Relaxed structures: P213 FeSi(100) on I-4 BPO4(100)

3 cells of FeSi(100) on 2 of BPO4(100), with [010] along [010]; the film is strained by +0.8% and −2.1% in the plane and +0.7% along its normal. The learned potential PET-MAD placed the film on the substrate, for up to three pairs of terminations. DFT then relaxed up to 6 Å on each side of the interface, with the rest of the substrate held and the rest of the film rigid, and the same atoms of each slab alone.

The interface (18 B, 66 Fe, 72 O, 18 P and 66 Si atoms), relaxed in r2SCAN+rVV10:
240
Lattice="4.3084 0 0 0 13.2969 0 0 0 57.6" pbc="T T F"
O 2.772 2.576 6.549
O 2.772 9.225 6.549
O 0.926 0.884 7.153
O 0.926 7.532 7.153
P 2.16 1.774 7.584
P 2.16 8.423 7.584
B 0.087 0.277 8.042
B 0.087 6.925 8.042
O 3.114 0.647 8.244
O 3.114 7.295 8.244
O 0.59 5.855 8.772
O 0.59 12.504 8.772
O 1.556 2.471 8.85
O 1.556 9.119 8.85
O 3.186 4.144 9.261
O 3.186 10.792 9.261
B 2.149 3.299 9.855
P 4.288 4.974 9.898
B 2.149 9.948 9.855
P 4.288 11.622 9.898
O 1.113 4.141 10.482
O 1.113 10.789 10.482
O 2.775 2.506 10.929
O 2.775 9.154 10.929
O 3.686 5.829 11.013
O 3.686 12.477 11.013
O 1.037 0.816 11.429
O 1.037 7.464 11.429
P 2.155 1.666 12.046
P 2.155 8.314 12.046
B 4.308 0 12.056
B 4.308 6.649 12.056
O 3.267 0.819 12.673
O 3.267 7.467 12.673
O 0.619 5.829 13.095
O 0.619 12.478 13.095
O 1.535 2.505 13.167
O 1.535 9.154 13.167
O 3.196 4.143 13.589
O 3.196 10.792 13.589
B 2.154 3.324 14.208
P 0 4.986 14.208
B 2.154 9.973 14.208
P 0 11.635 14.208
O 1.113 4.143 14.827
O 1.113 10.792 14.827
O 2.773 2.505 15.25
O 2.773 9.154 15.25
O 3.689 5.829 15.321
O 3.689 12.478 15.321
O 1.042 0.819 15.743
O 1.042 7.467 15.743
B 0 0 16.362
P 2.154 1.662 16.362
B 0 6.648 16.362
P 2.154 8.311 16.362
O 3.267 0.819 16.982
O 3.267 7.467 16.982
O 0.619 5.829 17.404
O 0.619 12.478 17.404
O 1.535 2.505 17.475
O 1.535 9.154 17.475
O 3.196 4.143 17.897
O 3.196 10.792 17.897
B 2.154 3.324 18.517
P 0 4.986 18.517
B 2.154 9.973 18.517
P 0 11.635 18.517
O 1.113 4.143 19.136
O 1.113 10.792 19.136
O 2.773 2.505 19.558
O 3.689 5.829 19.629
O 2.773 9.154 19.558
O 3.689 12.478 19.629
O 1.042 0.819 20.051
O 1.042 7.467 20.051
P 2.157 1.657 20.667
B 0.003 6.652 20.66
P 2.152 8.32 20.688
B 4.307 13.295 20.674
O 3.271 0.816 21.292
O 3.273 7.466 21.301
O 0.653 5.824 21.678
O 0.599 12.485 21.743
O 1.531 2.5 21.773
O 1.534 9.164 21.807
O 3.265 4.084 22.156
O 3.119 10.867 22.311
B 2.211 3.28 22.809
P 0.075 4.921 22.764
B 2.103 9.977 22.912
P 4.282 11.67 22.881
O 1.202 4.136 23.409
O 1.04 10.785 23.504
O 2.813 2.443 23.799
O 3.766 5.758 23.912
O 2.695 9.168 23.931
O 3.733 12.578 24.018
O 1.332 7.135 24.359
O 1.218 0.712 24.559
B 0.039 6.803 24.607
B 4.248 0.323 24.788
P 2.195 1.857 25.107
P 2.218 8.257 25.099
O 3.542 7.506 25.427
O 3.403 1.002 25.618
O 1.612 2.829 26.021
O 1.572 8.846 26.263
Fe 1.535 3.313 28.126
Fe 1.513 7.874 28.196
Si 3.747 11.407 28.206
Si 3.704 2.577 28.343
Si 3.687 6.975 28.283
Fe 1.584 12.286 28.287
Si 1.589 5.592 28.799
Si 1.636 10.071 28.938
Si 1.608 1.172 28.968
Fe 3.705 0.276 29.132
Fe 3.699 4.746 29.114
Fe 3.725 9.156 29.141
Fe 0.351 2.451 30.394
Si 2.416 3.391 30.388
Fe 0.357 6.872 30.359
Si 2.424 7.803 30.394
Fe 0.343 11.32 30.374
Si 2.439 12.226 30.432
Si 0.271 0.323 31.231
Si 0.268 4.761 31.214
Si 0.268 9.187 31.226
Fe 2.507 1.254 31.337
Fe 2.506 5.679 31.326
Fe 2.506 10.107 31.341
Fe 1.547 3.469 32.541
Fe 1.55 7.896 32.541
Fe 1.549 12.332 32.548
Si 3.777 2.567 32.634
Si 3.778 6.994 32.624
Si 3.779 11.424 32.635
Si 1.627 1.159 33.434
Si 1.627 5.592 33.434
Si 1.627 10.024 33.434
Fe 3.699 0.249 33.536
Fe 3.699 4.681 33.536
Fe 3.699 9.113 33.536
Fe 0.353 2.466 34.744
Fe 0.353 6.898 34.744
Fe 0.353 11.33 34.744
Si 2.423 3.378 34.847
Si 2.423 7.81 34.847
Si 2.423 12.243 34.847
Si 0.268 0.344 35.648
Si 0.268 4.776 35.648
Si 0.268 9.208 35.648
Fe 2.505 1.257 35.75
Fe 2.505 5.689 35.75
Fe 2.505 10.122 35.75
Fe 1.545 3.469 36.959
Fe 1.545 7.901 36.959
Fe 1.545 12.333 36.959
Si 3.783 2.559 37.062
Si 3.783 6.991 37.062
Si 3.783 11.423 37.062
Si 1.627 1.159 37.864
Si 1.627 5.592 37.864
Si 1.627 10.024 37.864
Fe 3.699 0.249 37.966
Fe 3.699 4.681 37.966
Fe 3.699 9.113 37.966
Fe 0.353 2.466 39.174
Fe 0.353 6.898 39.174
Fe 0.353 11.33 39.174
Si 2.423 3.378 39.277
Si 2.423 7.81 39.277
Si 2.423 12.243 39.277
Si 0.268 0.344 40.078
Si 0.268 4.776 40.078
Si 0.268 9.208 40.078
Fe 2.505 1.257 40.18
Fe 2.505 5.689 40.18
Fe 2.505 10.122 40.18
Fe 1.545 3.469 41.389
Fe 1.545 7.901 41.389
Fe 1.545 12.333 41.389
Si 3.783 2.559 41.492
Si 3.783 6.991 41.492
Si 3.783 11.423 41.492
Si 1.627 1.159 42.294
Si 1.627 5.592 42.294
Si 1.627 10.024 42.294
Fe 3.699 0.249 42.396
Fe 3.699 4.681 42.396
Fe 3.699 9.113 42.396
Fe 0.353 2.466 43.604
Fe 0.353 6.898 43.604
Fe 0.353 11.33 43.604
Si 2.423 3.378 43.707
Si 2.423 7.81 43.707
Si 2.423 12.243 43.707
Si 0.268 0.344 44.508
Si 0.268 4.776 44.508
Si 0.268 9.208 44.508
Fe 2.505 1.257 44.61
Fe 2.505 5.689 44.61
Fe 2.505 10.122 44.61
Fe 1.545 3.469 45.819
Fe 1.545 7.901 45.819
Fe 1.545 12.333 45.819
Si 3.783 2.559 45.922
Si 3.783 6.991 45.922
Si 3.783 11.423 45.922
Si 1.623 1.159 46.714
Si 1.623 5.591 46.714
Si 1.623 10.023 46.714
Fe 3.704 0.253 46.816
Fe 3.704 4.685 46.816
Fe 3.704 9.117 46.816
Fe 0.353 2.471 48.017
Fe 0.353 6.903 48.017
Fe 0.353 11.336 48.017
Si 2.427 3.379 48.116
Si 2.427 7.811 48.116
Si 2.427 12.244 48.116
Si 0.277 0.343 48.934
Si 0.277 4.776 48.934
Si 0.277 9.208 48.934
Fe 2.497 1.267 48.982
Fe 2.497 5.699 48.982
Fe 2.497 10.132 48.982
Fe 1.581 3.434 50.212
Fe 1.581 7.866 50.212
Fe 1.581 12.298 50.212
Si 3.783 2.547 50.467
Si 3.783 6.979 50.467
Si 3.783 11.411 50.467
Fe 3.686 0.327 51.053
Si 1.529 1.181 51.103
Fe 3.686 4.759 51.053
Si 1.529 5.613 51.103
Fe 3.686 9.191 51.053
Si 1.529 10.045 51.103

The strained slab of P213 FeSi(100) alone (66 Fe and 66 Si atoms), relaxed in r2SCAN+rVV10:
132
Lattice="4.3084 0 0 0 13.2969 0 0 0 36" pbc="T T F"
Si 3.737 2.548 6.559
Fe 1.578 3.411 6.607
Si 3.737 6.98 6.559
Fe 1.578 7.843 6.607
Si 3.737 11.412 6.559
Fe 1.577 12.276 6.607
Si 1.635 1.192 7.208
Si 1.635 5.625 7.208
Si 1.635 10.057 7.208
Fe 3.729 0.275 7.445
Fe 3.729 4.707 7.445
Fe 3.729 9.139 7.445
Fe 0.366 2.439 8.693
Si 2.457 3.362 8.744
Fe 0.366 6.871 8.693
Si 2.457 7.794 8.744
Fe 0.366 11.303 8.693
Si 2.457 12.227 8.744
Si 0.29 0.315 9.54
Si 0.29 4.748 9.54
Si 0.29 9.18 9.54
Fe 2.526 1.237 9.654
Fe 2.526 5.669 9.654
Fe 2.526 10.102 9.654
Fe 1.565 3.457 10.865
Fe 1.565 7.889 10.865
Fe 1.565 12.322 10.865
Si 3.795 2.551 10.954
Si 3.795 6.984 10.954
Si 3.795 11.416 10.954
Si 1.646 1.15 11.755
Si 1.646 5.582 11.755
Si 1.646 10.015 11.755
Fe 3.718 0.239 11.857
Fe 3.718 4.671 11.857
Fe 3.718 9.104 11.857
Fe 0.372 2.456 13.066
Fe 0.372 6.889 13.066
Fe 0.372 11.321 13.066
Si 2.442 3.369 13.168
Si 2.442 7.801 13.168
Si 2.442 12.233 13.168
Si 0.287 0.334 13.969
Si 0.287 4.767 13.969
Si 0.287 9.199 13.969
Fe 2.524 1.248 14.071
Fe 2.524 5.68 14.071
Fe 2.524 10.112 14.071
Fe 1.564 3.459 15.28
Fe 1.564 7.891 15.28
Fe 1.564 12.324 15.28
Si 3.802 2.549 15.383
Si 3.802 6.981 15.383
Si 3.802 11.414 15.383
Si 1.646 1.15 16.185
Si 1.646 5.582 16.185
Si 1.646 10.015 16.185
Fe 3.718 0.239 16.287
Fe 3.718 4.671 16.287
Fe 3.718 9.104 16.287
Fe 0.372 2.456 17.496
Fe 0.372 6.889 17.496
Fe 0.372 11.321 17.496
Si 2.442 3.369 17.599
Si 2.442 7.801 17.599
Si 2.442 12.233 17.599
Si 0.287 0.334 18.399
Si 0.287 4.767 18.399
Si 0.287 9.199 18.399
Fe 2.524 1.248 18.501
Fe 2.524 5.68 18.501
Fe 2.524 10.112 18.501
Fe 1.564 3.459 19.71
Fe 1.564 7.891 19.71
Fe 1.564 12.324 19.71
Si 3.802 2.549 19.814
Si 3.802 6.981 19.814
Si 3.802 11.414 19.814
Si 1.646 1.15 20.615
Si 1.646 5.582 20.615
Si 1.646 10.015 20.615
Fe 3.718 0.239 20.717
Fe 3.718 4.671 20.717
Fe 3.718 9.104 20.717
Fe 0.372 2.456 21.926
Fe 0.372 6.889 21.926
Fe 0.372 11.321 21.926
Si 2.442 3.369 22.029
Si 2.442 7.801 22.029
Si 2.442 12.233 22.029
Si 0.287 0.334 22.829
Si 0.287 4.767 22.829
Si 0.287 9.199 22.829
Fe 2.524 1.248 22.931
Fe 2.524 5.68 22.931
Fe 2.524 10.112 22.931
Fe 1.564 3.459 24.14
Fe 1.564 7.891 24.14
Fe 1.564 12.324 24.14
Si 3.802 2.549 24.244
Si 3.802 6.981 24.244
Si 3.802 11.414 24.244
Si 1.642 1.149 25.036
Si 1.642 5.581 25.036
Si 1.642 10.014 25.036
Fe 3.722 0.243 25.137
Fe 3.722 4.676 25.137
Fe 3.722 9.108 25.137
Fe 0.372 2.462 26.338
Fe 0.372 6.894 26.338
Fe 0.372 11.326 26.338
Si 2.445 3.37 26.437
Si 2.445 7.802 26.437
Si 2.445 12.234 26.437
Si 0.296 0.334 27.255
Fe 2.516 1.258 27.304
Si 0.296 4.766 27.255
Fe 2.516 5.69 27.304
Si 0.296 9.198 27.255
Fe 2.516 10.122 27.304
Fe 1.6 3.424 28.534
Fe 1.6 7.856 28.534
Fe 1.6 12.289 28.534
Si 3.801 2.537 28.788
Si 3.801 6.97 28.788
Si 3.801 11.402 28.788
Fe 3.705 0.317 29.374
Si 1.548 1.171 29.424
Fe 3.705 4.75 29.374
Si 1.548 5.603 29.424
Fe 3.705 9.182 29.374
Si 1.548 10.036 29.424
